Relaxed structures from a DFT study of a neutral As atom on P's site in H-covered InP(001)-2×2

They can include metastable forms and reference structures, such as a clean host or a free molecule. Learned potentials proposed many of the starting structures, and made any amorphous part.

A slab (AsH16In56P63), relaxed in r2SCAN+rVV10 with the first 28 atoms held:
136
Lattice="11.7716 0 0 0 11.7716 0 0 0 35" pbc="T T F"
H 0.703 0.703 6
H 6.588 0.703 6
H 2.24 2.24 6
H 8.126 2.24 6
H 5.183 5.183 6
H 11.069 5.183 6
H 0.703 6.588 6
H 6.588 6.588 6
H 2.24 8.126 6
H 8.126 8.126 6
H 5.183 11.069 6
H 11.069 11.069 6
P 1.472 1.472 6.929
P 7.357 1.472 6.929
P 4.414 4.414 6.929
P 10.3 4.414 6.929
P 1.472 7.357 6.929
P 7.357 7.357 6.929
P 4.414 10.3 6.929
P 10.3 10.3 6.929
In 2.943 0 8.4
In 8.829 0 8.4
In 0 2.943 8.4
In 5.886 2.943 8.4
In 2.943 5.886 8.4
In 8.829 5.886 8.4
In 0 8.829 8.4
In 5.886 8.829 8.4
P 4.411 1.504 9.872
P 10.287 1.513 9.872
P 1.505 4.41 9.873
P 7.399 4.401 9.872
P 4.402 7.398 9.873
P 10.296 7.391 9.873
P 1.512 10.288 9.872
P 7.39 10.297 9.872
In 0.029 0.03 11.299
In 5.917 0.031 11.326
In 0.033 5.918 11.325
In 5.917 5.914 11.299
In 3.012 3.01 11.368
In 8.896 3.01 11.393
In 3.008 8.894 11.391
In 8.896 8.898 11.368
P 1.508 1.508 12.771
P 7.394 1.508 12.814
P 4.476 4.475 12.827
P 1.509 7.394 12.815
P 7.394 7.394 12.771
P 10.361 10.361 12.827
P 10.362 4.476 12.857
P 4.474 10.359 12.857
In 8.877 0.046 14.294
In 2.96 0.065 14.284
In 0.075 2.97 14.284
In 5.931 2.99 14.294
In 2.992 5.931 14.294
In 8.857 5.962 14.284
In 5.95 8.845 14.284
In 0.044 8.877 14.294
P 4.425 1.54 15.756
P 10.377 1.5 15.756
P 1.54 4.439 15.765
P 7.386 4.491 15.753
P 4.477 7.386 15.768
P 10.325 7.426 15.768
P 7.427 10.311 15.752
P 1.501 10.363 15.765
In 5.894 0.006 17.149
In 8.914 3.03 17.157
In 0.051 5.934 17.186
In 2.985 8.873 17.194
In 0.047 0.043 17.288
In 2.99 2.993 17.295
In 5.931 5.929 17.288
In 8.877 8.878 17.295
As 7.402 1.516 18.637
P 1.517 7.402 18.646
P 10.36 4.474 18.653
P 4.451 10.337 18.653
P 1.517 1.517 18.78
P 4.452 4.472 18.786
P 7.403 7.403 18.78
P 10.358 10.338 18.786
In 3.039 0.009 20.189
In 8.865 0.068 20.224
In 5.943 2.968 20.224
In 11.769 3.027 20.189
In 8.924 5.894 20.189
In 2.944 5.989 20.192
In 0.092 8.818 20.192
In 5.884 8.913 20.189
P 4.526 1.44 21.688
P 10.282 1.596 21.688
P 7.483 4.395 21.663
P 1.44 4.538 21.652
P 10.423 7.326 21.677
P 4.385 7.482 21.677
P 1.597 10.269 21.651
P 7.326 10.412 21.663
In 0.064 0.036 22.94
In 2.972 2.999 22.941
In 5.941 5.931 22.94
In 8.867 8.875 22.941
In 5.945 0.033 23.328
In 8.863 3.003 23.327
In 0.058 5.918 23.325
In 2.978 8.889 23.325
P 1.518 1.518 24.342
P 4.46 4.462 24.331
P 7.404 7.403 24.342
P 10.348 10.346 24.33
P 7.404 1.518 24.885
P 10.347 4.461 24.889
P 1.518 7.404 24.883
P 4.461 10.346 24.889
In 2.921 0.305 26.071
In 0.115 2.73 26.071
In 5.673 3.062 26.063
In 3.247 5.861 26.064
In 8.805 6.189 26.072
In 6.003 8.618 26.072
In 11.56 8.946 26.064
In 9.135 11.746 26.064
P 2.27 3.709 27.234
P 6.65 5.212 27.235
P 8.158 9.595 27.235
P 0.766 11.098 27.234
P 10.976 0.884 27.6
P 3.832 2.152 27.6
P 5.09 6.771 27.599
P 9.718 8.036 27.599
H 1.94 4.046 28.568
H 6.979 4.874 28.569
H 7.829 9.932 28.569
H 1.097 10.761 28.568

A slab (AsH16In56P63), relaxed in r2SCAN+rVV10 with the first 28 atoms held:
136
Lattice="11.7716 0 0 0 11.7716 0 0 0 35" pbc="T T F"
H 0.703 0.703 6
H 6.588 0.703 6
H 2.24 2.24 6
H 8.126 2.24 6
H 5.183 5.183 6
H 11.069 5.183 6
H 0.703 6.588 6
H 6.588 6.588 6
H 2.24 8.126 6
H 8.126 8.126 6
H 5.183 11.069 6
H 11.069 11.069 6
P 1.472 1.472 6.929
P 7.357 1.472 6.929
P 4.414 4.414 6.929
P 10.3 4.414 6.929
P 1.472 7.357 6.929
P 7.357 7.357 6.929
P 4.414 10.3 6.929
P 10.3 10.3 6.929
In 2.943 0 8.4
In 8.829 0 8.4
In 0 2.943 8.4
In 5.886 2.943 8.4
In 2.943 5.886 8.4
In 8.829 5.886 8.4
In 0 8.829 8.4
In 5.886 8.829 8.4
P 4.409 1.504 9.874
P 10.288 1.512 9.874
P 1.505 4.409 9.867
P 7.398 4.402 9.874
P 4.403 7.398 9.874
P 10.296 7.391 9.874
P 1.512 10.288 9.875
P 7.391 10.295 9.867
In 0.032 0.032 11.305
In 5.917 0.024 11.32
In 0.04 5.919 11.32
In 5.918 5.917 11.305
In 3.002 3.007 11.367
In 8.894 3.01 11.393
In 3.009 8.894 11.393
In 8.897 8.902 11.366
P 1.507 1.507 12.787
P 7.396 1.496 12.805
P 4.463 4.476 12.819
P 10.373 4.474 12.849
P 1.51 7.394 12.817
P 7.392 7.406 12.775
P 10.362 10.361 12.83
P 4.475 10.36 12.86
In 8.877 0.044 14.298
In 2.965 0.06 14.296
In 0.067 2.969 14.298
In 5.897 2.955 14.264
In 2.991 5.931 14.299
In 8.891 5.987 14.263
In 0.05 8.881 14.297
In 5.951 8.856 14.298
P 4.428 1.528 15.776
P 10.375 1.489 15.772
P 1.54 4.439 15.771
As 7.386 4.478 15.773
P 4.467 7.398 15.774
P 10.336 7.436 15.776
P 7.425 10.325 15.771
P 1.502 10.363 15.772
In 5.931 0.041 17.193
In 8.912 2.958 17.235
In 0.047 5.928 17.193
In 2.986 8.884 17.204
In 0.051 0.037 17.296
In 2.99 2.994 17.299
In 5.896 5.963 17.331
In 8.876 8.881 17.299
P 7.402 1.504 18.662
P 10.361 4.463 18.668
P 1.516 7.402 18.652
P 4.463 10.349 18.658
P 1.518 1.517 18.787
P 4.448 4.461 18.805
P 7.404 7.416 18.799
P 10.348 10.347 18.793
In 3.04 0.009 20.195
In 8.834 0.09 20.204
In 5.975 2.937 20.194
In 0.006 3.028 20.204
In 8.925 5.893 20.195
In 2.939 5.986 20.205
In 0.087 8.822 20.194
In 5.882 8.924 20.205
P 4.538 1.441 21.68
P 10.271 1.594 21.68
P 7.481 4.383 21.653
P 1.441 4.538 21.667
P 10.423 7.326 21.68
P 4.383 7.482 21.681
P 1.596 10.269 21.652
P 7.327 10.424 21.667
In 0.056 0.036 22.934
In 2.985 2.997 22.939
In 5.941 5.923 22.933
In 8.868 8.88 22.939
In 5.944 0.037 23.332
In 8.863 3.002 23.326
In 0.056 5.92 23.332
In 2.975 8.89 23.328
P 1.519 1.516 24.332
P 4.464 4.461 24.334
P 7.404 7.4 24.333
P 10.348 10.346 24.333
P 7.405 1.52 24.888
P 10.344 4.46 24.889
P 1.518 7.405 24.887
P 4.46 10.347 24.888
In 2.918 0.305 26.067
In 0.117 2.729 26.064
In 5.675 3.062 26.069
In 3.248 5.862 26.065
In 8.803 6.19 26.068
In 6.003 8.616 26.064
In 11.56 8.947 26.067
In 9.134 11.747 26.064
P 2.27 3.709 27.23
P 6.65 5.214 27.236
P 8.155 9.595 27.23
P 0.766 11.099 27.234
P 10.977 0.887 27.597
P 3.829 2.15 27.597
P 5.09 6.774 27.598
P 9.715 8.035 27.597
H 1.936 4.044 28.565
H 6.983 4.882 28.571
H 7.821 9.929 28.564
H 1.098 10.766 28.569

A slab (AsH16In56P63), relaxed in r2SCAN+rVV10 with the first 28 atoms held:
136
Lattice="11.7716 0 0 0 11.7716 0 0 0 35" pbc="T T F"
H 0.703 0.703 6
H 6.588 0.703 6
H 2.24 2.24 6
H 8.126 2.24 6
H 5.183 5.183 6
H 11.069 5.183 6
H 0.703 6.588 6
H 6.588 6.588 6
H 2.24 8.126 6
H 8.126 8.126 6
H 5.183 11.069 6
H 11.069 11.069 6
P 1.472 1.472 6.929
P 7.357 1.472 6.929
P 4.414 4.414 6.929
P 10.3 4.414 6.929
P 1.472 7.357 6.929
P 7.357 7.357 6.929
P 4.414 10.3 6.929
P 10.3 10.3 6.929
In 2.943 0 8.4
In 8.829 0 8.4
In 0 2.943 8.4
In 5.886 2.943 8.4
In 2.943 5.886 8.4
In 8.829 5.886 8.4
In 0 8.829 8.4
In 5.886 8.829 8.4
P 4.409 1.505 9.868
P 10.288 1.512 9.875
P 1.505 4.409 9.874
P 7.398 4.403 9.874
P 4.403 7.398 9.874
P 10.295 7.391 9.868
P 1.512 10.288 9.874
P 7.391 10.296 9.874
In 0.033 0.031 11.305
In 5.919 0.039 11.32
In 0.025 5.916 11.32
In 5.917 5.918 11.305
In 3.007 3.002 11.367
In 8.894 3.009 11.393
In 3.01 8.894 11.393
In 8.902 8.897 11.367
P 1.507 1.508 12.786
P 7.394 1.51 12.817
P 4.476 4.463 12.819
P 1.496 7.396 12.805
P 7.406 7.392 12.775
P 4.474 10.373 12.849
P 10.361 10.362 12.83
P 10.36 4.474 12.86
In 2.971 0.068 14.298
In 8.882 0.051 14.297
In 0.059 2.964 14.296
In 5.93 2.99 14.299
In 2.956 5.898 14.264
In 8.857 5.952 14.298
In 0.042 8.876 14.298
In 5.985 8.889 14.264
P 4.439 1.54 15.774
P 10.363 1.502 15.775
P 1.528 4.428 15.772
P 7.398 4.467 15.771
As 4.478 7.386 15.776
P 10.325 7.425 15.774
P 7.436 10.336 15.773
P 1.489 10.375 15.769
In 5.931 0.044 17.193
In 8.882 2.989 17.204
In 0.044 5.929 17.192
In 2.956 8.915 17.235
In 0.04 0.048 17.296
In 2.992 2.992 17.299
In 5.966 5.893 17.331
In 8.878 8.879 17.299
P 7.402 1.516 18.652
P 10.349 4.463 18.658
P 1.504 7.402 18.661
P 4.463 10.361 18.668
P 1.518 1.518 18.786
P 4.461 4.448 18.805
P 7.417 7.404 18.799
P 10.347 10.348 18.793
In 3.04 0.016 20.204
In 8.833 0.098 20.194
In 5.975 2.927 20.204
In 11.77 3.029 20.195
In 8.935 5.893 20.205
In 2.949 5.986 20.194
In 0.079 8.823 20.204
In 5.882 8.914 20.195
P 4.537 1.441 21.693
P 10.27 1.595 21.677
P 7.483 4.382 21.655
P 1.441 4.539 21.655
P 10.424 7.327 21.693
P 4.384 7.48 21.678
P 1.595 10.27 21.655
P 7.326 10.424 21.655
In 0.054 0.038 22.934
In 2.98 3.002 22.939
In 5.941 5.922 22.933
In 8.863 8.885 22.939
In 5.947 0.029 23.332
In 8.864 3.001 23.327
In 0.063 5.917 23.332
In 2.977 8.889 23.326
P 1.517 1.518 24.332
P 4.461 4.464 24.334
P 7.401 7.403 24.333
P 10.346 10.348 24.333
P 7.405 1.517 24.887
P 10.347 4.459 24.888
P 1.521 7.404 24.888
P 4.461 10.344 24.889
In 2.918 0.305 26.064
In 0.117 2.729 26.067
In 5.675 3.061 26.064
In 3.25 5.862 26.069
In 8.804 6.19 26.064
In 6.002 8.614 26.068
In 11.56 8.947 26.064
In 9.135 11.747 26.067
P 2.271 3.708 27.232
P 6.653 5.211 27.233
P 8.156 9.594 27.231
P 0.767 11.098 27.232
P 10.979 0.886 27.599
P 3.831 2.148 27.595
P 5.094 6.771 27.602
P 9.716 8.034 27.595
H 1.938 4.041 28.567
H 6.988 4.876 28.566
H 7.824 9.926 28.566
H 1.101 10.763 28.566
